Relaxed structures from a DFT study of one NO molecule in phosphosilicate glass with one P to eight Si (modelled as Si32P4O74)

They can include metastable forms, forms that only their symmetry keeps from distorting, and reference structures, such as a clean host or a free molecule. Many lattices were held, and may come from another functional. Learned potentials proposed many of the starting structures, and made any amorphous part.

A cell of the film with one added NO (1 N, 75 O, 4 P and 32 Si atoms, net moment 1 μB), relaxed in r2SCAN+rVV10:
112
Lattice="11.5251 -0.2075 0.1174 -0.204 11.3472 0.2688 0.1155 0.2684 11.8634" pbc="T T T"
O 5.573 6.811 0.231
Si 1.566 0.387 0.318
O 1.028 5.931 0.341
O 8.935 0.094 0.382
Si 7.153 7.138 0.436
P 7.563 0.775 0.77
O 9.643 3.175 0.858
O 1.998 1.59 1.315
Si 3.069 2.81 1.306
O 7.825 5.922 1.254
O 1.579 10.293 1.29
O 7.267 8.477 1.363
O 6.432 10.963 1.494
Si 1.855 5.711 1.701
O 2.399 4.201 1.794
O 3.065 6.794 1.751
O 4.756 8.942 1.975
O 7.933 1.538 2.109
Si 6.275 9.478 2.164
Si 9.065 2.72 2.278
O 4.237 2.492 2.393
O 0.016 8.486 2.589
Si 3.695 7.945 2.698
Si 1.193 9.594 2.687
Si 8.327 5.622 2.753
O 0.81 5.954 2.895
O 9.748 6.334 2.932
O 8.419 4.012 2.981
O 10.252 2.118 3.185
O 2.502 8.862 3.291
Si 11.203 6.834 3.375
O 6.609 9.683 3.729
O 0.764 10.791 3.683
Si 4.611 2.827 3.928
O 7.244 6.109 3.867
O 4.421 7.207 3.928
O 5.371 4.244 4.039
O 5.615 1.726 4.533
O 0.836 2.896 4.526
Si 10.844 2.084 4.682
O 3.252 2.759 4.846
Si 6.42 5.14 4.89
O 11.223 6.924 4.974
O 10.967 0.546 5.194
Si 0.403 10.965 5.232
Si 6.582 9.658 5.349
P 1.972 3.359 5.514
Si 4.658 7.303 5.516
O 9.935 3.012 5.637
O 7.506 4.294 5.722
O 2.021 4.789 5.747
O 1.89 0.104 5.834
O 8.067 9.215 5.809
O 5.53 6.01 5.934
O 5.496 8.609 5.884
O -0.018 9.547 5.859
Si 6.232 1.26 5.957
O 6.144 11.016 6.091
O 7.741 1.779 6.226
O 3.209 7.497 6.217
Si 11.291 7.774 6.309
Si 8.504 3.197 6.367
O 1.728 2.487 6.817
O 5.281 1.858 7.136
O 0.947 7.372 7.118
O 9.862 7.699 7.052
Si 1.735 0.897 7.237
Si 8.774 8.89 7.218
P 2.437 7.25 7.541
O 9.446 10.271 7.749
O 8.795 3.65 7.89
O 0.352 0.436 7.961
O 2.92 0.555 8.244
O 2.842 6.07 8.28
O 7.711 8.407 8.309
O 2.675 8.581 8.372
Si 5.185 2.445 8.656
O 7.531 5.815 8.723
Si 10.576 10.507 8.861
O 3.845 3.319 8.964
O 6.45 3.371 8.951
Si 7.791 4.25 9.021
O 11.186 8.996 9.142
Si 7.233 7.278 9.331
N 6.99 11.136 9.413
O 5.63 7.455 9.489
Si 3.627 0.348 9.69
O 5.009 1.174 9.662
O 0.555 7.057 9.859
Si 2.879 8.866 9.97
O 3.828 10.142 10.136
O 9.941 10.985 10.245
Si 3.485 4.136 10.317
O 1.951 4.64 10.287
O 6.964 10.433 10.342
P 0.085 8.479 10.36
O 10.126 2.155 10.515
O 8.44 4.178 10.487
O 4.568 5.293 10.558
O 1.436 9.235 10.647
Si 0.801 5.666 10.732
O 2.566 0.747 10.833
O 10.948 4.667 10.76
Si 4.819 6.848 10.75
O 7.898 7.498 10.806
O 3.414 7.626 10.817
Si 9.798 3.618 11.118
Si 10.251 0.691 11.174
O 7.12 1.899 11.602
O 3.695 3.208 11.647
O 10.658 8.297 11.571
O 0.114 0.788 11.846

A cell of the film with one added NO (1 N, 75 O, 4 P and 32 Si atoms, net moment 1 μB), relaxed in r2SCAN+rVV10:
112
Lattice="11.5615 0.1275 0.0346 0.1273 11.7925 -0.2104 0.0342 -0.2102 11.7808" pbc="T T T"
O 4.931 10.478 0.229
O 9.974 3.585 0.338
O 9.39 8.397 0.287
O 1.753 10.734 0.895
O 7.226 1.315 1.092
O 3.686 3.743 1.308
O 11.036 6.631 1.283
O 1.546 5.256 1.53
N 6.199 1.621 1.552
O 5.725 8.203 1.586
Si 5.044 9.679 1.601
Si 9.778 7.643 1.657
Si 9.83 3.491 1.937
Si 3.053 4.99 2.148
O 3.902 6.36 2.062
O 8.611 6.7 2.211
O 3.586 9.434 2.25
O 8.373 4.071 2.313
P 0.256 5.666 2.328
Si 2.202 10.259 2.364
O 10.018 2.009 2.51
O 11.02 4.443 2.516
O 5.95 10.721 2.475
O 6.308 5.736 2.632
Si 5.288 6.991 2.599
O 10.168 8.645 2.82
O 10.576 11.236 2.81
Si 7.868 5.48 2.945
O 1.02 9.382 2.988
O 2.547 11.522 3.301
Si 11.042 9.814 3.45
O 0.462 6.335 3.601
Si 10.377 0.92 3.655
O 2.877 4.667 3.701
O 8.07 10.11 3.759
P 6.771 10.766 3.791
O 5.237 7.65 4.088
O 0.277 1.115 4.213
O 2.693 2.198 4.214
O 6.688 0.518 4.289
Si 1.855 0.857 4.492
O 8.15 5.385 4.531
O 9.255 0.995 4.83
Si 2.382 3.652 4.839
O 5.788 10.172 4.854
O 10.989 9.936 5.065
O 7.477 2.914 5.19
Si 7.741 1.329 5.251
O 0.83 3.728 5.268
Si 5.591 8.611 5.336
Si 8.326 4.234 5.666
O 9.876 3.817 5.786
O 1.838 9.11 5.786
O 2.06 0.493 6.054
O 6.92 8.114 6.093
O 3.245 3.95 6.169
O 2.884 6.594 6.153
Si 0.382 9.615 6.321
Si 11.308 3.467 6.445
O 4.376 8.71 6.373
Si 2.874 8.162 6.579
O 7.314 0.749 6.74
O 11.516 1.937 6.942
Si 3.547 5.331 6.933
O 7.707 4.837 7.025
O 5.153 5.465 6.997
O 0.44 10.988 7.2
Si 1.019 0.658 7.297
O 11.421 8.577 7.32
O 9.093 7.56 7.463
Si 7.558 8.011 7.572
O 11.57 4.386 7.738
O 8.824 2.35 7.917
Si 6.477 5.384 7.908
P 7.817 1.314 8.114
O 2.477 8.273 8.128
Si 10.407 7.889 8.335
O 7.483 9.411 8.345
O 2.94 5.291 8.413
O 6.782 6.881 8.436
O 1.853 1.075 8.626
O 8.198 0.045 8.916
O 6.545 1.856 8.882
O 10.984 6.554 8.999
O 6.253 4.455 9.207
Si 11.282 4.994 9.182
Si 7.561 10.583 9.43
O 10.116 8.874 9.568
Si 2.656 8.451 9.702
O 6.052 10.984 9.771
O 9.989 4.283 9.884
Si 2.479 5.456 9.94
O 4.147 9.049 9.919
Si 6.539 3.085 9.983
O 1.022 4.755 10.103
O 3.608 11.614 10.106
Si 2.257 0.865 10.18
O 10.084 1.718 10.251
O 1.534 9.442 10.294
O 2.469 7.005 10.394
Si 4.685 10.483 10.442
P 9.559 3 10.676
O 7.981 3.134 10.748
O 8.355 10.228 10.789
O 0.976 0.236 10.933
O 2.769 2.222 10.905
O 3.567 4.722 10.855
Si 9.729 9.398 11.037
O 5.365 2.821 11.058
Si 0.922 10.542 11.319
Si 3.853 3.272 11.486
O 10.931 10.309 11.613

A cell of the film with one added NO (1 N, 75 O, 4 P and 32 Si atoms, net moment 1 μB), relaxed in r2SCAN+rVV10:
112
Lattice="11.5615 0.1275 0.0346 0.1273 11.7925 -0.2104 0.0342 -0.2102 11.7808" pbc="T T T"
O 4.969 10.498 0.225
O 9.968 3.638 0.349
O 9.387 8.384 0.284
O 1.739 10.726 0.873
N 7.089 1.212 1.02
O 3.68 3.733 1.306
O 11.037 6.629 1.288
O 1.548 5.256 1.533
O 5.728 8.207 1.583
Si 5.058 9.688 1.595
O 6.308 1.768 1.681
Si 9.781 7.643 1.658
Si 9.837 3.508 1.948
O 3.908 6.354 2.048
Si 3.056 4.986 2.145
O 8.618 6.706 2.23
O 3.591 9.45 2.226
O 8.379 4.077 2.339
P 0.263 5.673 2.335
Si 2.203 10.269 2.343
O 10.021 2.014 2.49
O 11.028 4.45 2.538
O 5.962 10.724 2.479
O 6.313 5.743 2.638
Si 5.288 6.993 2.593
O 10.178 8.656 2.809
O 10.586 11.243 2.804
Si 7.871 5.488 2.963
O 1.031 9.391 2.986
O 2.546 11.542 3.266
Si 11.052 9.82 3.445
Si 10.38 0.929 3.641
O 0.476 6.351 3.603
O 2.884 4.67 3.701
O 8.079 10.112 3.769
P 6.779 10.766 3.799
O 5.221 7.653 4.081
O 0.28 1.133 4.196
O 2.699 2.203 4.218
O 6.688 0.514 4.309
Si 1.855 0.862 4.476
O 8.144 5.392 4.55
O 9.26 1.005 4.816
Si 2.387 3.657 4.841
O 5.791 10.165 4.855
O 10.996 9.936 5.061
O 7.479 2.915 5.201
Si 7.749 1.33 5.256
O 0.834 3.735 5.269
Si 5.59 8.604 5.332
Si 8.327 4.235 5.678
O 9.878 3.82 5.792
O 1.843 9.105 5.787
O 2.057 0.474 6.034
O 6.919 8.092 6.077
O 3.251 3.951 6.171
O 2.886 6.591 6.158
Si 0.386 9.61 6.318
Si 11.312 3.462 6.443
O 4.38 8.706 6.376
Si 2.878 8.158 6.581
O 7.342 0.752 6.75
O 11.525 1.929 6.927
Si 3.546 5.329 6.943
O 7.706 4.827 7.042
O 5.151 5.466 7.018
O 0.444 10.982 7.198
Si 1.026 0.648 7.284
O 11.425 8.572 7.317
O 9.099 7.549 7.442
Si 7.565 8.006 7.554
O 11.576 4.368 7.744
O 8.854 2.345 7.94
Si 6.48 5.386 7.923
P 7.838 1.317 8.127
O 2.486 8.271 8.131
Si 10.406 7.879 8.324
O 7.5 9.418 8.304
O 2.925 5.285 8.418
O 6.793 6.887 8.437
O 1.864 1.065 8.612
O 8.202 0.046 8.934
O 6.562 1.867 8.882
O 10.982 6.543 8.986
O 6.256 4.464 9.227
Si 11.275 4.984 9.182
Si 7.554 10.572 9.412
O 10.105 8.857 9.56
Si 2.639 8.445 9.708
O 6.035 10.959 9.728
O 9.976 4.276 9.876
Si 2.463 5.45 9.945
Si 6.535 3.086 9.993
O 4.126 9.04 9.956
O 1.008 4.746 10.111
O 3.603 11.611 10.117
Si 2.252 0.86 10.172
O 10.067 1.717 10.308
O 1.506 9.436 10.275
O 2.445 7 10.396
Si 4.682 10.478 10.442
P 9.548 3.013 10.698
O 7.969 3.144 10.775
O 8.329 10.195 10.777
O 0.963 0.232 10.913
O 2.754 2.22 10.9
O 3.554 4.721 10.861
O 5.347 2.811 11.047
Si 9.713 9.384 11.027
Si 0.901 10.539 11.3
Si 3.842 3.266 11.482
O 10.91 10.309 11.597

A cell of the film with one added NO (1 N, 75 O, 4 P and 32 Si atoms, net moment 1 μB), relaxed in r2SCAN+rVV10:
112
Lattice="11.5615 0.1275 0.0346 0.1273 11.7925 -0.2104 0.0342 -0.2102 11.7808" pbc="T T T"
O 4.965 10.522 0.242
O 9.372 8.398 0.299
O 9.956 3.637 0.365
N 7.223 1.235 0.825
O 1.717 10.739 0.887
O 3.665 3.747 1.327
O 11.017 6.637 1.304
O 6.445 1.624 1.598
O 1.529 5.266 1.551
O 5.71 8.223 1.595
Si 5.044 9.707 1.61
Si 9.765 7.657 1.674
Si 9.815 3.517 1.964
O 3.888 6.37 2.062
Si 3.039 5.001 2.163
O 8.598 6.725 2.247
O 3.575 9.472 2.237
O 8.358 4.095 2.345
P 0.243 5.682 2.352
Si 2.186 10.287 2.357
O 9.992 2.026 2.516
O 5.949 10.735 2.499
O 11.008 4.458 2.554
Si 5.269 7.009 2.606
O 6.294 5.759 2.651
O 10.165 8.672 2.822
O 10.573 11.258 2.826
Si 7.852 5.503 2.975
O 1.019 9.405 3.004
O 2.524 11.563 3.278
Si 11.039 9.833 3.463
O 0.453 6.361 3.619
Si 10.361 0.943 3.665
O 2.868 4.69 3.72
O 8.066 10.13 3.788
P 6.764 10.78 3.819
O 5.203 7.669 4.094
O 0.261 1.154 4.216
O 2.679 2.223 4.232
O 6.67 0.529 4.328
Si 1.837 0.881 4.491
O 8.126 5.403 4.562
O 9.242 1.015 4.841
Si 2.371 3.676 4.859
O 5.779 10.177 4.875
O 10.985 9.945 5.079
O 7.461 2.928 5.218
Si 7.73 1.343 5.277
O 0.82 3.755 5.292
Si 5.578 8.615 5.347
Si 8.309 4.249 5.693
O 9.86 3.832 5.803
O 1.836 9.123 5.808
O 2.041 0.493 6.048
O 6.91 8.1 6.086
O 3.24 3.966 6.187
O 2.871 6.605 6.178
Si 0.377 9.626 6.336
O 4.372 8.715 6.395
Si 11.293 3.478 6.46
Si 2.868 8.173 6.602
O 7.318 0.766 6.77
O 11.509 1.946 6.946
Si 3.53 5.343 6.963
O 5.134 5.484 7.046
O 7.688 4.845 7.054
O 0.431 10.999 7.214
Si 1.012 0.666 7.3
O 11.418 8.588 7.338
O 9.093 7.558 7.454
Si 7.56 8.021 7.562
O 11.546 4.384 7.763
Si 6.467 5.406 7.942
O 8.827 2.366 7.953
P 7.813 1.336 8.146
O 2.479 8.286 8.152
Si 10.397 7.893 8.341
O 7.501 9.439 8.302
O 2.903 5.295 8.435
O 6.785 6.908 8.45
O 1.853 1.082 8.627
O 6.536 1.887 8.9
O 8.18 0.07 8.958
O 10.978 6.562 9.008
O 6.248 4.487 9.249
Si 11.255 5 9.202
Si 7.537 10.584 9.42
O 10.088 8.872 9.574
Si 2.617 8.454 9.731
O 6.013 10.954 9.728
O 9.952 4.307 9.902
Si 6.52 3.105 10.012
Si 2.442 5.458 9.963
O 4.104 9.042 9.995
O 0.99 4.749 10.128
O 3.586 11.616 10.127
Si 2.239 0.871 10.187
O 10.068 1.746 10.299
O 1.481 9.446 10.291
O 2.416 7.007 10.414
Si 4.665 10.486 10.459
P 9.537 3.029 10.71
O 7.958 3.154 10.789
O 8.306 10.202 10.788
O 0.948 0.244 10.925
O 2.746 2.227 10.919
O 3.535 4.732 10.878
Si 9.695 9.397 11.04
O 5.337 2.832 11.072
Si 0.881 10.553 11.314
Si 3.828 3.279 11.502
O 10.887 10.328 11.61

A cell of the film with one added NO (1 N, 75 O, 4 P and 32 Si atoms, net moment 1 μB), relaxed in r2SCAN+rVV10:
112
Lattice="11.5615 0.1275 0.0346 0.1273 11.7925 -0.2104 0.0342 -0.2102 11.7808" pbc="T T T"
O 4.937 10.484 0.234
O 9.381 8.4 0.306
O 9.936 3.685 0.366
O 1.726 10.765 0.899
O 7.265 1.271 1.024
O 3.674 3.742 1.325
O 11.039 6.651 1.311
N 6.282 1.626 1.543
O 1.538 5.259 1.556
O 5.717 8.221 1.612
Si 5.028 9.694 1.613
Si 9.771 7.652 1.678
Si 9.817 3.524 1.964
O 3.898 6.364 2.071
Si 3.049 4.994 2.165
O 8.611 6.701 2.233
O 3.558 9.441 2.233
O 8.359 4.077 2.377
P 0.255 5.685 2.357
Si 2.183 10.277 2.361
O 10.024 2.028 2.493
O 5.903 10.749 2.503
O 11.007 4.47 2.555
Si 5.274 7.008 2.622
O 6.301 5.76 2.672
O 10.15 8.66 2.841
O 10.552 11.252 2.807
Si 7.859 5.497 2.986
O 1.001 9.405 2.992
O 2.544 11.535 3.299
Si 11.024 9.836 3.457
Si 10.366 0.939 3.646
O 0.473 6.36 3.626
O 2.883 4.675 3.722
O 8.036 10.126 3.763
P 6.739 10.787 3.812
O 5.2 7.673 4.107
O 0.268 1.121 4.208
O 2.683 2.207 4.23
O 6.665 0.537 4.318
Si 1.845 0.863 4.494
O 8.138 5.415 4.574
O 9.241 1.025 4.815
Si 2.369 3.661 4.852
O 5.764 10.19 4.882
O 10.974 9.967 5.072
O 7.465 2.934 5.216
Si 7.732 1.349 5.265
O 0.811 3.737 5.26
Si 5.563 8.627 5.357
Si 8.316 4.251 5.697
O 9.865 3.834 5.814
O 1.812 9.115 5.798
O 2.047 0.485 6.054
O 6.893 8.123 6.107
O 3.211 3.956 6.196
O 2.857 6.602 6.169
Si 0.359 9.629 6.33
O 4.349 8.722 6.396
Si 11.304 3.477 6.452
Si 2.847 8.169 6.594
O 7.331 0.769 6.76
O 11.515 1.944 6.94
Si 3.534 5.343 6.943
O 5.142 5.474 6.969
O 7.696 4.835 7.064
O 0.427 10.998 7.215
Si 1.013 0.663 7.301
O 11.382 8.592 7.321
O 9.062 7.557 7.48
Si 7.529 8.015 7.587
O 11.593 4.388 7.745
Si 6.445 5.39 7.912
O 8.858 2.345 7.954
P 7.838 1.321 8.14
O 2.444 8.28 8.142
Si 10.382 7.891 8.341
O 2.964 5.314 8.438
O 6.746 6.886 8.447
O 7.459 9.415 8.359
O 1.851 1.083 8.627
O 8.2 0.039 8.931
O 6.569 1.869 8.907
O 10.972 6.555 8.991
O 6.183 4.458 9.202
Si 11.285 4.999 9.184
Si 7.546 10.588 9.442
O 10.095 8.867 9.582
Si 2.639 8.468 9.714
O 6.038 11.004 9.774
O 9.999 4.271 9.877
O 4.13 9.073 9.919
Si 6.515 3.107 9.994
Si 2.48 5.476 9.958
O 1.022 4.776 10.109
O 3.595 11.633 10.133
Si 2.242 0.88 10.187
O 1.516 9.456 10.305
O 10 1.719 10.365
O 2.467 7.024 10.414
Si 4.674 10.5 10.452
P 9.522 3.04 10.719
O 7.949 3.224 10.765
O 8.33 10.22 10.804
O 0.951 0.251 10.924
O 2.743 2.241 10.912
O 3.555 4.738 10.886
Si 9.71 9.398 11.049
O 5.343 2.821 11.067
Si 0.898 10.56 11.32
Si 3.835 3.28 11.501
O 10.909 10.32 11.614

A cell of the film with one added NO (1 N, 75 O, 4 P and 32 Si atoms, net moment 1 μB), relaxed in r2SCAN+rVV10:
112
Lattice="11.5615 0.1275 0.0346 0.1273 11.7925 -0.2104 0.0342 -0.2102 11.7808" pbc="T T T"
O 4.91 10.412 0.202
O 9.967 3.651 0.345
O 9.408 8.421 0.331
O 1.754 10.735 0.88
O 3.691 3.741 1.312
O 11.046 6.648 1.323
O 1.547 5.251 1.55
Si 5.026 9.683 1.609
Si 9.781 7.652 1.694
O 5.736 8.221 1.657
Si 9.826 3.511 1.942
O 3.907 6.36 2.065
Si 3.061 4.988 2.154
O 8.61 6.704 2.228
O 3.567 9.425 2.25
O 8.367 4.075 2.337
P 0.265 5.67 2.356
Si 2.187 10.257 2.352
O 10.009 2.014 2.481
O 11.015 4.453 2.54
O 5.897 10.777 2.455
Si 5.278 6.992 2.641
O 6.306 5.746 2.675
O 10.56 11.24 2.792
O 10.15 8.64 2.877
Si 7.868 5.487 2.968
O 1 9.384 2.973
O 2.53 11.52 3.286
Si 11.032 9.829 3.456
Si 10.362 0.926 3.634
O 0.486 6.329 3.633
O 2.9 4.663 3.71
O 8.022 10.13 3.723
P 6.727 10.795 3.769
O 5.195 7.636 4.132
O 0.262 1.116 4.198
O 2.683 2.193 4.199
O 6.654 0.54 4.297
Si 1.84 0.854 4.477
O 8.162 5.393 4.553
O 9.236 1.001 4.804
Si 2.374 3.644 4.831
O 5.744 10.181 4.826
O 10.993 9.988 5.068
Si 7.728 1.332 5.249
O 7.472 2.92 5.196
O 0.817 3.719 5.237
Si 5.565 8.632 5.348
Si 8.335 4.228 5.673
O 9.88 3.803 5.79
O 1.815 9.089 5.781
O 2.056 0.484 6.037
O 2.896 6.584 6.14
O 6.909 8.159 6.095
O 3.204 3.93 6.183
Si 0.373 9.625 6.326
Si 11.318 3.461 6.436
O 4.355 8.726 6.395
Si 2.857 8.149 6.574
O 7.322 0.752 6.742
O 11.531 1.934 6.939
Si 3.554 5.316 6.917
O 5.165 5.405 6.926
O 7.728 4.816 7.043
O 0.462 10.987 7.218
Si 1.035 0.657 7.295
O 11.368 8.598 7.312
O 9.063 7.534 7.486
Si 7.532 8.004 7.575
O 11.602 4.386 7.72
O 8.858 2.322 7.929
Si 6.461 5.348 7.877
P 7.839 1.298 8.121
O 2.426 8.238 8.116
Si 10.386 7.882 8.338
O 3.001 5.31 8.418
O 6.725 6.858 8.391
O 7.464 9.381 8.385
O 1.88 1.08 8.616
O 8.211 0.014 8.904
O 6.576 1.842 8.901
O 10.998 6.55 8.976
O 6.217 4.429 9.18
Si 11.309 4.994 9.165
Si 7.565 10.572 9.445
O 10.095 8.845 9.589
Si 2.654 8.453 9.68
O 4.144 9.07 9.835
O 6.062 10.996 9.785
O 10.022 4.27 9.864
Si 2.512 5.467 9.938
Si 6.541 3.082 9.989
O 1.053 4.767 10.081
O 3.62 11.626 10.12
Si 2.271 0.875 10.175
O 10.059 1.714 10.315
O 1.539 9.447 10.279
O 2.498 7.016 10.399
Si 4.686 10.475 10.422
P 9.559 3.022 10.69
O 7.985 3.179 10.743
O 8.362 10.241 10.808
O 0.984 0.244 10.917
O 2.775 2.235 10.9
O 3.588 4.729 10.865
N 6.761 7.202 11.005
O 5.375 2.807 11.071
Si 9.73 9.4 11.052
Si 0.928 10.549 11.301
O 7.153 6.168 11.38
Si 3.867 3.274 11.489
O 10.939 10.319 11.596

A cell of the film with one added NO (1 N, 75 O, 4 P and 32 Si atoms, net moment 1 μB), relaxed in r2SCAN+rVV10:
112
Lattice="11.5615 0.1275 0.0346 0.1273 11.7925 -0.2104 0.0342 -0.2102 11.7808" pbc="T T T"
O 4.909 10.415 0.203
O 9.975 3.637 0.345
O 9.419 8.428 0.333
O 1.745 10.739 0.881
O 3.691 3.742 1.31
O 11.044 6.648 1.327
O 1.544 5.247 1.552
Si 5.02 9.684 1.61
Si 9.781 7.654 1.695
O 5.73 8.225 1.666
Si 9.822 3.51 1.942
O 3.903 6.361 2.068
Si 3.059 4.987 2.155
O 8.598 6.707 2.21
O 3.559 9.424 2.245
O 8.363 4.08 2.329
P 0.262 5.667 2.36
Si 2.18 10.256 2.35
O 10.001 2.013 2.486
O 11.009 4.453 2.542
O 5.886 10.785 2.454
Si 5.271 6.997 2.647
O 6.3 5.752 2.692
O 10.553 11.236 2.796
O 10.142 8.635 2.887
Si 7.866 5.49 2.965
O 0.993 9.381 2.969
O 2.526 11.517 3.286
Si 11.027 9.827 3.459
Si 10.357 0.924 3.636
O 0.485 6.326 3.636
O 2.899 4.66 3.711
O 8.011 10.137 3.72
P 6.717 10.804 3.767
O 5.18 7.644 4.136
O 0.258 1.114 4.197
O 2.679 2.19 4.196
O 6.648 0.549 4.294
Si 1.836 0.852 4.476
O 8.176 5.397 4.547
O 9.233 1 4.807
Si 2.371 3.641 4.83
O 5.732 10.194 4.825
O 10.995 9.984 5.071
Si 7.724 1.338 5.246
O 7.472 2.926 5.192
O 0.814 3.715 5.236
Si 5.562 8.643 5.345
Si 8.339 4.233 5.67
O 9.881 3.8 5.791
O 1.819 9.083 5.781
O 2.054 0.482 6.035
O 2.911 6.582 6.145
O 6.917 8.177 6.075
O 3.198 3.925 6.185
Si 0.378 9.619 6.327
Si 11.317 3.455 6.437
O 4.36 8.732 6.404
Si 2.865 8.147 6.578
O 7.318 0.758 6.74
O 11.528 1.927 6.938
Si 3.553 5.307 6.922
O 5.164 5.372 6.943
O 7.733 4.822 7.039
O 0.466 10.981 7.221
Si 1.035 0.653 7.295
O 11.374 8.591 7.312
O 9.062 7.54 7.476
Si 7.532 8.014 7.558
O 11.603 4.377 7.724
O 8.854 2.329 7.932
Si 6.47 5.353 7.88
P 7.831 1.307 8.119
O 2.429 8.238 8.118
Si 10.384 7.878 8.334
O 2.987 5.306 8.419
O 6.714 6.874 8.362
O 7.467 9.391 8.37
O 1.881 1.081 8.614
O 8.201 0.027 8.91
O 6.565 1.858 8.889
O 10.986 6.542 8.97
O 6.261 4.455 9.207
Si 11.302 4.987 9.166
Si 7.562 10.576 9.438
O 10.098 8.841 9.585
Si 2.651 8.452 9.682
O 4.144 9.063 9.844
O 6.058 10.992 9.782
O 10.015 4.264 9.866
Si 2.503 5.466 9.94
Si 6.551 3.085 9.994
O 1.044 4.767 10.086
O 3.618 11.622 10.115
Si 2.273 0.876 10.172
O 10.088 1.71 10.306
O 1.539 9.45 10.28
O 2.489 7.015 10.4
Si 4.683 10.473 10.423
P 9.57 3.007 10.689
O 7.994 3.138 10.75
O 8.356 10.231 10.8
O 0.987 0.249 10.917
O 2.781 2.235 10.896
O 3.584 4.732 10.864
O 6.903 7.2 11.023
Si 9.732 9.402 11.045
O 5.378 2.816 11.069
Si 0.926 10.555 11.298
N 7.165 6.134 11.411
Si 3.869 3.278 11.488
O 10.934 10.33 11.585

A cell of the film with one added NO (1 N, 75 O, 4 P and 32 Si atoms, net moment 1 μB), relaxed in r2SCAN+rVV10:
112
Lattice="11.5615 0.1275 0.0346 0.1273 11.7925 -0.2104 0.0342 -0.2102 11.7808" pbc="T T T"
O 4.875 10.454 0.226
O 9.946 3.718 0.347
O 9.399 8.375 0.289
O 1.776 10.693 0.871
O 3.68 3.725 1.296
O 11.048 6.632 1.309
O 1.548 5.243 1.543
O 5.722 8.21 1.599
Si 5.038 9.686 1.609
Si 9.783 7.637 1.669
Si 9.827 3.522 1.94
Si 3.059 4.971 2.147
O 3.906 6.344 2.061
O 8.623 6.693 2.232
O 3.594 9.437 2.29
O 10.009 2.005 2.42
O 8.373 4.066 2.372
P 0.268 5.666 2.351
Si 2.201 10.252 2.356
O 5.956 10.754 2.447
O 11.021 4.448 2.551
O 6.312 5.74 2.635
Si 5.286 6.989 2.602
O 10.159 8.655 2.824
O 10.583 11.245 2.775
Si 7.866 5.486 2.974
O 1.014 9.384 2.983
O 2.524 11.542 3.261
Si 11.037 9.829 3.438
Si 10.372 0.94 3.589
O 0.489 6.338 3.62
O 2.89 4.637 3.699
O 8.067 10.149 3.756
P 6.762 10.794 3.776
O 0.266 1.169 4.14
O 5.235 7.637 4.094
O 6.666 0.54 4.314
O 2.708 2.178 4.26
Si 1.822 0.856 4.468
O 8.129 5.406 4.566
O 9.252 1.034 4.76
O 5.766 10.175 4.817
Si 2.385 3.642 4.85
O 10.976 9.973 5.051
Si 7.754 1.342 5.247
O 7.475 2.926 5.229
O 0.828 3.721 5.262
Si 5.572 8.623 5.327
Si 8.32 4.252 5.696
O 9.874 3.848 5.813
O 1.806 9.11 5.779
O 1.966 0.422 6.016
O 2.877 6.593 6.137
O 6.89 8.145 6.113
O 3.235 3.952 6.183
O 4.342 8.73 6.343
Si 0.351 9.616 6.314
Si 11.309 3.464 6.446
Si 2.85 8.162 6.559
O 7.425 0.743 6.749
O 11.488 1.922 6.916
Si 3.542 5.339 6.931
O 4.555 0.957 6.959
O 5.149 5.468 6.989
O 7.704 4.841 7.062
O 0.39 10.968 7.228
N 4.703 11.683 7.214
Si 0.973 0.632 7.288
O 11.38 8.561 7.286
O 9.051 7.564 7.476
Si 7.519 8.025 7.594
O 11.62 4.354 7.749
Si 6.458 5.387 7.923
O 8.891 2.351 7.978
P 7.88 1.314 8.137
O 2.458 8.254 8.11
Si 10.383 7.88 8.321
O 2.941 5.31 8.414
O 7.452 9.419 8.378
O 6.745 6.889 8.451
O 1.823 1.06 8.608
O 8.228 0.04 8.947
O 6.59 1.859 8.876
O 10.973 6.54 8.957
O 6.219 4.449 9.214
Si 11.297 4.991 9.174
Si 7.567 10.591 9.459
O 10.116 8.857 9.567
Si 2.672 8.461 9.675
O 6.074 11.023 9.833
O 9.997 4.276 9.856
Si 2.492 5.474 9.944
O 4.161 9.081 9.856
Si 6.535 3.081 9.986
O 1.026 4.791 10.113
O 3.615 11.641 10.098
Si 2.243 0.868 10.163
O 1.546 9.449 10.259
O 10.073 1.73 10.368
O 2.51 7.025 10.396
Si 4.681 10.499 10.436
P 9.549 3.039 10.704
O 7.971 3.171 10.756
O 8.368 10.216 10.81
O 0.977 0.229 10.934
O 2.746 2.237 10.874
O 3.576 4.724 10.852
O 5.353 2.787 11.048
Si 9.738 9.377 11.039
Si 0.933 10.527 11.304
Si 3.848 3.264 11.47
O 10.948 10.281 11.61
